Relaxed surfaces of Cr2WO6 (P42/mnm)

Miller indices refer to the conventional cell with roughly a = 4.6 Å, c = 8.9 Å. A slab's termination, or an adsorbate's site, needn't be the most stable one. Unless it was free, the lattice is the bulk crystal's, which may come from another functional.

A (110) slab (16 Cr, 48 O and 8 W atoms), relaxed in HSE06 with the first 36 atoms held:
72
Lattice="6.4691 0 0 0 8.8248 0 0 0 28.3195" pbc="T T F"
O 0 0 11.226
O 0 3.009 11.281
O 0 5.816 11.281
Cr 0 1.417 12.475
O 1.969 1.419 12.516
O 4.5 1.419 12.516
Cr 3.235 2.962 12.509
Cr 3.235 5.863 12.509
Cr 0 7.408 12.474
O 1.969 7.406 12.516
O 4.5 7.406 12.516
W 3.235 0 12.569
O 1.932 4.412 12.579
O 4.537 4.412 12.579
W 0 4.412 12.651
O 0 0 13.836
O 0 2.968 13.816
O 0 5.857 13.815
O 3.235 0 14.484
O 3.235 2.968 14.504
O 3.235 5.857 14.504
O 1.303 4.412 15.741
W 3.235 4.412 15.669
O 5.166 4.412 15.741
W 0 0 15.751
O 1.265 1.419 15.804
Cr 3.235 1.417 15.845
O 5.204 1.419 15.804
Cr 0 2.962 15.811
Cr 0 5.863 15.81
O 1.265 7.406 15.803
Cr 3.235 7.408 15.845
O 5.204 7.406 15.803
O 3.235 3.009 17.039
O 3.235 5.816 17.039
O 3.235 0 17.094
O 0 8.823 7.33
O 3.235 2.946 8.06
O 3.235 5.879 8.06
W 0 0 9.028
W 3.235 4.413 9.07
O 1.282 1.441 9.247
O 5.187 1.441 9.247
O 1.263 4.412 9.168
O 5.207 4.412 9.168
O 1.282 7.384 9.249
O 5.187 7.384 9.249
Cr 0 2.948 9.424
Cr 0 5.877 9.424
Cr 3.235 1.58 9.462
Cr 3.235 7.245 9.463
O 3.235 0 10.572
O 3.235 3.061 10.574
O 3.235 5.764 10.574
O 0 0 17.748
O 0 3.061 17.746
O 0 5.764 17.745
Cr 0 1.58 18.857
Cr 3.235 2.948 18.896
Cr 3.235 5.877 18.895
Cr 0 7.245 18.856
O 1.952 1.441 19.073
O 4.517 1.441 19.073
O 1.952 7.384 19.071
O 4.517 7.384 19.071
W 0 4.413 19.25
O 1.972 4.412 19.152
O 4.497 4.412 19.152
W 3.235 0 19.291
O 0 2.946 20.259
O 0 5.879 20.259
O 3.235 8.823 20.989
